Relaxed structures: I-43d Y2C3(100) on P63/mmc Ru(10-10)

1 cell of Y2C3(100) on 6 of Ru(10-10), with [001] along [1-210]; the film is strained by +3.8% and −1.5% in the plane and −0.3% along its normal. The learned potential PET-MAD placed the film on the substrate, for up to three pairs of terminations. DFT then relaxed up to 6 Å on each side of the interface, with the rest of the substrate held and the rest of the film rigid, and the same atoms of each slab alone.

The interface (36 C, 60 Ru and 24 Y atoms), relaxed in r2SCAN+rVV10:
120
Lattice="8.0975 0 0 0 8.5338 0 0 0 38.4" pbc="T T F"
Ru 0.001 3.196 7.458
Ru 2.7 3.196 7.458
Ru 5.399 3.196 7.458
Ru 0.001 7.463 7.458
Ru 2.7 7.463 7.458
Ru 5.399 7.463 7.458
Ru 1.352 1.063 8.119
Ru 4.051 1.063 8.119
Ru 6.75 1.063 8.119
Ru 1.352 5.33 8.119
Ru 4.051 5.33 8.119
Ru 6.75 5.33 8.119
Ru 1.349 3.199 9.643
Ru 4.048 3.199 9.643
Ru 6.747 3.199 9.643
Ru 1.349 7.466 9.643
Ru 4.048 7.466 9.643
Ru 6.747 7.466 9.643
Ru 0 1.065 10.412
Ru 2.699 1.065 10.412
Ru 5.398 1.065 10.412
Ru 0 5.332 10.412
Ru 2.699 5.332 10.412
Ru 5.398 5.332 10.412
Ru 2.698 3.2 11.997
Ru 5.397 3.2 11.997
Ru 8.097 3.2 11.997
Ru 2.698 7.466 11.997
Ru 5.397 7.466 11.997
Ru 8.097 7.466 11.997
Ru 1.347 1.065 12.763
Ru 4.05 1.068 12.763
Ru 6.747 1.066 12.784
Ru 1.345 5.329 12.769
Ru 4.053 5.338 12.768
Ru 6.748 5.333 12.77
Ru 1.331 3.191 14.327
Ru 4.058 3.207 14.315
Ru 6.743 3.206 14.349
Ru 1.34 7.458 14.314
Ru 4.067 7.473 14.327
Ru 6.751 7.461 14.35
Ru 2.699 1.065 15.091
Ru 5.421 1.065 15.099
Ru 8.073 1.066 15.097
Ru 2.698 5.333 15.066
Ru 5.41 5.328 15.091
Ru 8.087 5.338 15.09
Ru 2.696 3.196 16.53
Ru 2.702 7.47 16.53
Ru 5.414 3.219 16.695
Ru 8.096 3.211 16.654
Ru 8.078 7.447 16.696
Ru 5.398 7.456 16.657
Ru 1.31 0.978 17.358
Ru 6.748 1.069 17.448
Ru 4.087 1.153 17.363
Ru 1.38 5.316 17.421
Ru 6.749 5.332 17.436
Ru 4.016 5.35 17.419
C 2.699 5.332 19.02
Y 2.219 2.844 19.202
Y 3.155 7.819 19.205
Y 5.129 4.903 20.096
Y 0.269 5.752 20.119
C 2.703 5.345 20.392
C 7.166 3.401 20.476
C 6.319 7.247 20.497
C 0.289 3.184 20.871
C 5.1 7.475 20.879
C 2.688 1.072 21.034
Y 5.122 1.491 21.033
Y 0.256 0.627 21.06
Y 2.317 3.639 22.299
Y 3.073 7.023 22.315
C 2.703 1.061 22.381
C 4.762 3.547 22.419
C 0.64 7.092 22.475
C 4.837 4.853 22.699
C 0.547 5.766 22.666
C 6.784 1.052 23.004
Y 7.169 3.643 23.085
Y 6.343 6.995 23.115
Y 1.003 0.694 24.323
C 6.732 1.263 24.344
Y 4.365 1.496 24.346
C 1.036 3.193 24.645
C 4.318 7.59 24.673
C 2.341 3.382 24.751
C 3.054 7.21 24.772
Y 4.273 4.912 25.148
C 6.72 5.571 25.137
Y 1.115 5.785 25.123
Y 7.126 2.618 26.374
C 6.668 5.304 26.432
Y 6.316 7.937 26.414
C 0.65 0.653 26.791
C 4.703 1.418 26.779
C 4.719 2.776 26.96
C 0.63 7.835 27.031
Y 2.249 2.831 27.146
C 2.669 5.35 27.18
Y 3.078 7.9 27.171
Y 0.359 5.819 28.325
Y 5.093 4.729 28.361
C 2.695 5.057 28.507
C 0.109 3.278 28.719
C 5.039 7.333 28.654
C 7.103 2.695 29.035
C 6.221 7.759 29.013
C 2.537 1.489 29.09
Y 0.232 0.442 29.246
Y 5.029 1.471 29.202
C 2.748 0.44 29.828
Y 2.178 3.67 30.319
Y 3.27 6.782 30.477
C 4.666 3.47 30.647
C 0.677 6.928 30.581
C 1.06 5.768 30.912
C 4.436 4.665 30.979

The strained slab of I-43d Y2C3(100) alone (36 C and 24 Y atoms), relaxed in r2SCAN+rVV10:
60
Lattice="8.0975 0 0 0 8.5338 0 0 0 25.6" pbc="T T F"
Y 2.014 2.545 6.89
Y 3.457 8.065 6.907
C 2.658 4.698 7.274
C 2.862 5.96 7.594
Y 5.116 4.942 8.097
Y 0.396 5.648 8.089
C 7.079 3.519 8.188
C 6.529 7.038 8.199
C 5.385 7.698 8.301
C 0.208 3.017 8.385
C 2.727 0.969 8.662
Y 0.306 0.519 8.935
Y 5.082 1.624 8.953
Y 2.286 3.578 10.049
Y 3.126 7.112 10.044
C 2.722 1.085 10.061
C 4.761 3.694 10.326
C 4.512 5.031 10.42
C 0.887 5.667 10.398
C 0.685 7.023 10.413
C 6.773 1.055 10.732
Y 7.162 3.55 10.826
Y 6.39 7.069 10.854
Y 1.042 0.641 12.063
C 6.75 1.157 12.102
Y 4.368 1.509 12.092
C 1.047 3.18 12.371
C 4.329 7.577 12.4
C 2.351 3.369 12.477
C 3.064 7.197 12.498
Y 1.126 5.772 12.85
Y 4.283 4.899 12.875
C 6.731 5.558 12.864
Y 7.136 2.605 14.1
Y 6.326 7.924 14.141
C 6.678 5.291 14.159
C 0.66 0.64 14.517
C 4.713 1.405 14.506
C 4.73 2.763 14.687
C 0.64 7.822 14.758
Y 2.259 2.818 14.872
C 2.68 5.337 14.906
Y 3.088 7.887 14.898
Y 5.104 4.716 16.087
Y 0.369 5.806 16.052
C 2.705 5.044 16.233
C 0.12 3.265 16.445
C 5.05 7.319 16.381
C 6.231 7.746 16.74
C 2.548 1.475 16.816
C 7.113 2.682 16.761
Y 5.039 1.458 16.929
Y 0.242 0.429 16.973
C 2.758 0.426 17.554
Y 2.189 3.657 18.045
Y 3.281 6.769 18.204
C 0.687 6.915 18.307
C 4.677 3.457 18.373
C 1.07 5.755 18.639
C 4.447 4.652 18.706

The interface (36 C, 60 Ru and 24 Y atoms), relaxed in r2SCAN+rVV10:
120
Lattice="8.0975 0 0 0 8.5338 0 0 0 38.4" pbc="T T F"
Ru 0.001 3.196 7.457
Ru 2.7 3.196 7.457
Ru 5.399 3.196 7.457
Ru 0.001 7.463 7.457
Ru 2.7 7.463 7.457
Ru 5.399 7.463 7.457
Ru 1.352 1.063 8.119
Ru 4.051 1.063 8.119
Ru 6.75 1.063 8.119
Ru 1.352 5.33 8.119
Ru 4.051 5.33 8.119
Ru 6.75 5.33 8.119
Ru 1.349 3.199 9.643
Ru 4.048 3.199 9.643
Ru 6.747 3.199 9.643
Ru 1.349 7.466 9.643
Ru 4.048 7.466 9.643
Ru 6.747 7.466 9.643
Ru 0 1.065 10.412
Ru 2.699 1.065 10.412
Ru 5.398 1.065 10.412
Ru 0 5.332 10.412
Ru 2.699 5.332 10.412
Ru 5.398 5.332 10.412
Ru 2.698 3.2 11.997
Ru 5.397 3.2 11.997
Ru 8.097 3.2 11.997
Ru 2.698 7.466 11.997
Ru 5.397 7.466 11.997
Ru 8.097 7.466 11.997
Ru 1.347 1.076 12.77
Ru 4.052 1.073 12.778
Ru 6.747 1.07 12.765
Ru 1.349 5.328 12.762
Ru 4.054 5.326 12.784
Ru 6.746 5.331 12.759
Ru 1.362 3.204 14.345
Ru 6.734 3.197 14.333
Ru 1.339 7.471 14.296
Ru 4.063 7.47 14.325
Ru 6.729 7.469 14.31
Ru 4.053 3.188 14.372
Ru 0.004 1.079 15.101
Ru 2.701 1.07 15.078
Ru 5.378 1.072 15.119
Ru 2.72 5.332 15.08
Ru 5.372 5.328 15.127
Ru 8.094 5.321 15.11
Ru 2.702 7.486 16.514
Ru 8.046 7.469 16.514
Ru 0.013 3.218 16.579
Ru 5.46 7.476 16.648
Ru 2.705 3.197 16.66
Ru 5.368 3.179 16.721
Ru 6.708 5.279 17.412
Ru 1.373 5.415 17.384
Ru 1.337 1.021 17.505
Ru 4.036 0.991 17.503
Ru 6.766 1.09 17.455
Ru 4.055 5.391 17.506
C 2.677 8.116 18.426
C 2.646 6.662 18.464
C 8.006 1.27 19.049
Y 7.831 7.311 19.218
Y 0.509 3.721 19.286
Y 5.706 1.868 20.128
Y 2.518 1.06 20.343
C 0.02 1.335 20.414
C 3.693 3.413 20.581
C 4.572 8.204 20.675
C 5.746 7.706 20.86
C 2.457 3.569 20.965
Y 5.757 5.204 21.124
C 0.099 5.665 21.087
Y 2.508 6.109 21.071
Y 0.433 3.094 22.392
C 8.076 5.647 22.431
Y 7.758 8.235 22.352
C 2.089 8.144 22.516
C 6.089 3.123 22.582
C 6.095 1.797 22.731
C 2.184 0.93 22.815
C 4.143 5.661 23.107
Y 3.695 3.064 23.206
Y 4.5 8.245 23.167
Y 6.477 5.194 24.366
C 4.121 5.866 24.449
Y 1.745 6.219 24.39
C 1.674 3.664 24.742
C 6.49 7.801 24.713
C 0.41 3.284 24.84
C 7.794 7.99 24.819
Y 1.629 0.986 25.217
C 4.076 1.645 25.206
Y 6.569 1.859 25.192
Y 4.491 7.324 26.41
C 4.098 1.419 26.519
Y 3.688 4.043 26.454
C 6.199 5.348 26.825
C 2.043 6.034 26.829
C 2.103 7.4 26.931
C 6.109 3.988 27.03
Y 7.749 7.336 27.096
Y 0.465 3.925 27.331
C 8.062 1.283 27.522
Y 5.703 2.045 28.347
Y 2.407 0.854 28.389
C 2.622 3.432 28.746
C 0.034 1.829 28.795
C 4.405 7.422 29.049
C 5.524 8.069 29.041
C 3.802 3.91 29.12
Y 5.736 5.306 29.182
Y 2.412 6.097 29.225
C 8.034 6.166 29.189
C 0.098 5.09 29.926
Y 7.721 8.368 30.15
Y 0.895 2.976 30.545
C 2.044 8.109 30.638
C 1.83 0.759 31.027

The strained slab of I-43d Y2C3(100) alone (36 C and 24 Y atoms), relaxed in r2SCAN+rVV10:
60
Lattice="8.0975 0 0 0 8.5338 0 0 0 25.6" pbc="T T F"
C 1.926 6.685 6.559
C 2.229 7.866 6.904
Y 0.899 4.519 7.179
Y 7.806 7.633 7.284
C 0.202 2.366 7.701
C 0.038 1.198 8.279
Y 2.534 1.326 8.369
Y 5.864 2.154 8.49
C 4.598 0.036 8.57
C 3.891 3.565 8.568
C 2.647 4.001 8.744
C 5.675 7.864 8.76
C 0.219 6.173 9.04
Y 2.616 6.528 9.19
Y 5.951 5.416 9.281
Y 0.616 3.346 10.396
C 0.137 5.887 10.393
Y 7.88 8.408 10.399
C 6.252 3.342 10.742
C 2.251 8.508 10.736
C 2.052 1.327 10.756
C 6.389 1.981 10.781
C 4.291 5.925 11.112
Y 3.861 3.408 11.189
Y 4.648 8.483 11.194
Y 6.64 5.441 12.382
Y 1.908 6.467 12.406
C 4.284 6.113 12.465
C 6.653 8.049 12.73
C 1.838 3.911 12.758
C 7.958 8.238 12.835
C 0.574 3.532 12.857
Y 1.792 1.233 13.233
C 4.24 1.892 13.222
Y 6.732 2.107 13.208
Y 4.654 7.572 14.426
C 4.262 1.667 14.536
Y 3.851 4.291 14.47
C 6.363 5.596 14.842
C 2.206 6.282 14.846
C 2.266 7.648 14.947
C 6.272 4.236 15.047
Y 7.913 7.584 15.112
Y 0.629 4.173 15.347
C 0.128 1.53 15.538
Y 2.57 1.101 16.405
Y 5.867 2.293 16.363
C 0.198 2.076 16.812
C 2.785 3.68 16.762
C 3.965 4.157 17.137
C 4.569 7.67 17.066
C 5.688 8.317 17.057
Y 5.899 5.553 17.199
Y 2.576 6.345 17.241
C 0.1 6.414 17.205
C 0.262 5.338 17.942
Y 7.884 0.082 18.167
Y 1.058 3.223 18.561
C 2.207 8.357 18.655
C 1.994 1.007 19.043

The interface (36 C, 60 Ru and 24 Y atoms), relaxed in r2SCAN+rVV10:
120
Lattice="8.0975 0 0 0 8.5338 0 0 0 38.4" pbc="T T F"
Ru 0.001 3.196 7.689
Ru 2.7 3.196 7.689
Ru 5.399 3.196 7.689
Ru 0.001 7.463 7.689
Ru 2.7 7.463 7.689
Ru 5.399 7.463 7.689
Ru 1.352 1.063 8.351
Ru 4.051 1.063 8.351
Ru 6.75 1.063 8.351
Ru 1.352 5.33 8.351
Ru 4.051 5.33 8.351
Ru 6.75 5.33 8.351
Ru 1.349 3.199 9.874
Ru 4.048 3.199 9.874
Ru 6.747 3.199 9.874
Ru 1.349 7.466 9.874
Ru 4.048 7.466 9.874
Ru 6.747 7.466 9.874
Ru 0 1.065 10.644
Ru 2.699 1.065 10.644
Ru 5.398 1.065 10.644
Ru 0 5.332 10.644
Ru 2.699 5.332 10.644
Ru 5.398 5.332 10.644
Ru 2.698 3.2 12.229
Ru 5.397 3.2 12.229
Ru 8.097 3.2 12.229
Ru 2.698 7.466 12.229
Ru 5.397 7.466 12.229
Ru 8.097 7.466 12.229
Ru 1.341 1.068 12.982
Ru 4.049 1.067 12.987
Ru 6.748 1.07 13.002
Ru 1.346 5.335 13.004
Ru 4.049 5.332 13.011
Ru 6.755 5.328 13.016
Ru 1.334 7.454 14.547
Ru 1.335 3.201 14.558
Ru 4.064 3.2 14.563
Ru 6.761 3.221 14.601
Ru 4.054 7.463 14.567
Ru 6.743 7.471 14.564
Ru 2.687 1.068 15.28
Ru 5.432 1.071 15.324
Ru 8.078 1.056 15.304
Ru 2.702 5.333 15.312
Ru 5.418 5.313 15.349
Ru 0.015 5.335 15.363
Ru 2.673 3.222 16.771
Ru 5.414 7.387 16.84
Ru 2.719 7.45 16.774
Ru 0.024 3.254 16.897
Ru 8.064 7.434 16.919
Ru 5.422 3.213 16.956
Ru 1.329 1.106 17.52
Ru 4.059 1.063 17.512
Ru 6.678 1.099 17.672
Ru 4.05 5.284 17.681
Ru 6.751 5.35 17.691
Ru 1.376 5.355 17.796
C 1.082 8.166 18.682
C 5.147 2.141 19.012
C 5.3 0.739 19.152
C 0.989 6.986 19.273
C 3.145 4.981 19.375
Y 3.63 7.489 19.537
Y 2.616 2.512 19.559
Y 5.471 4.291 20.352
C 3.068 4.8 20.718
Y 0.597 5.164 20.677
C 7.494 2.839 20.959
C 6.626 6.513 20.984
C 0.621 2.57 21.262
C 5.467 6.979 21.296
C 3.032 0.591 21.425
Y 0.646 8.501 21.39
Y 5.449 1.004 21.505
Y 2.638 3.084 22.719
Y 3.457 6.466 22.715
C 2.991 0.514 22.77
C 5.1 3.051 22.957
C 1.018 6.5 22.983
C 5.106 4.377 23.051
C 0.998 5.154 23.12
C 7.143 0.491 23.455
Y 7.515 3.095 23.539
Y 6.723 6.474 23.529
Y 1.387 0.019 24.713
Y 4.752 1.045 24.737
C 7.128 0.691 24.796
C 1.399 2.627 25.06
C 4.681 7.023 25.089
C 2.704 2.816 25.166
C 3.417 6.644 25.187
Y 4.664 4.351 25.51
C 7.068 5.076 25.512
Y 1.445 5.208 25.547
Y 7.505 2.19 26.762
C 7.064 4.775 26.823
Y 6.684 7.396 26.782
C 1.239 0.223 27.185
C 5.021 0.803 27.185
C 5.107 2.175 27.305
C 0.982 7.398 27.32
Y 2.679 2.191 27.472
Y 3.395 7.304 27.565
C 2.953 4.691 27.811
Y 5.401 4.224 28.628
Y 0.548 5.488 28.697
C 3.09 5.266 29.065
C 0.496 2.966 29.331
C 7.397 2.423 29.427
C 6.043 6.565 29.381
Y 0.806 0.332 29.53
Y 5.54 0.938 29.496
C 7.03 7.418 29.544
C 3.27 0.021 29.854
C 3.092 1.312 30.141
Y 2.467 3.428 30.612
Y 3.937 6.511 30.731

The strained slab of I-43d Y2C3(100) alone (36 C and 24 Y atoms), relaxed in r2SCAN+rVV10:
60
Lattice="8.0975 0 0 0 8.5338 0 0 0 25.6" pbc="T T F"
C 4.727 1.044 6.897
C 1.295 8.48 6.932
C 5.018 2.225 7.247
C 0.931 7.302 7.233
Y 3.535 7.475 7.41
Y 2.489 2.009 7.539
C 3.068 5.321 8.063
C 2.869 4.134 8.558
Y 0.63 5.237 8.593
Y 5.345 4.242 8.666
C 7.464 3.003 8.852
C 6.612 6.452 8.893
C 5.435 6.955 9.105
C 0.448 2.374 9.176
C 3.022 0.551 9.41
Y 5.413 0.954 9.505
Y 0.668 8.422 9.525
Y 2.567 2.873 10.689
Y 3.445 6.372 10.659
C 2.968 0.373 10.769
C 0.982 6.364 10.89
C 5.064 2.971 10.995
C 4.864 4.324 11.043
C 1.087 5.021 11.029
C 7.046 0.402 11.412
Y 7.455 2.941 11.499
Y 6.692 6.411 11.504
Y 4.713 0.93 12.709
Y 1.348 8.438 12.685
C 7.089 0.576 12.769
C 1.361 2.512 13.033
C 2.665 2.7 13.138
C 4.643 6.908 13.061
C 3.379 6.528 13.16
Y 4.626 4.236 13.482
C 7.029 4.961 13.485
Y 1.407 5.093 13.519
Y 7.466 2.075 14.735
C 7.026 4.66 14.795
Y 6.645 7.281 14.754
C 1.201 0.108 15.157
C 4.982 0.688 15.157
C 5.069 2.06 15.277
C 0.944 7.282 15.292
Y 2.641 2.076 15.444
Y 3.357 7.189 15.537
C 2.915 4.576 15.783
Y 5.362 4.109 16.6
Y 0.51 5.372 16.669
C 3.051 5.151 17.037
C 0.458 2.851 17.303
C 7.359 2.308 17.399
C 6.004 6.45 17.354
Y 0.767 0.216 17.503
Y 5.501 0.822 17.469
C 6.991 7.303 17.516
C 3.232 8.44 17.826
C 3.054 1.196 18.114
Y 2.429 3.312 18.584
Y 3.899 6.396 18.703
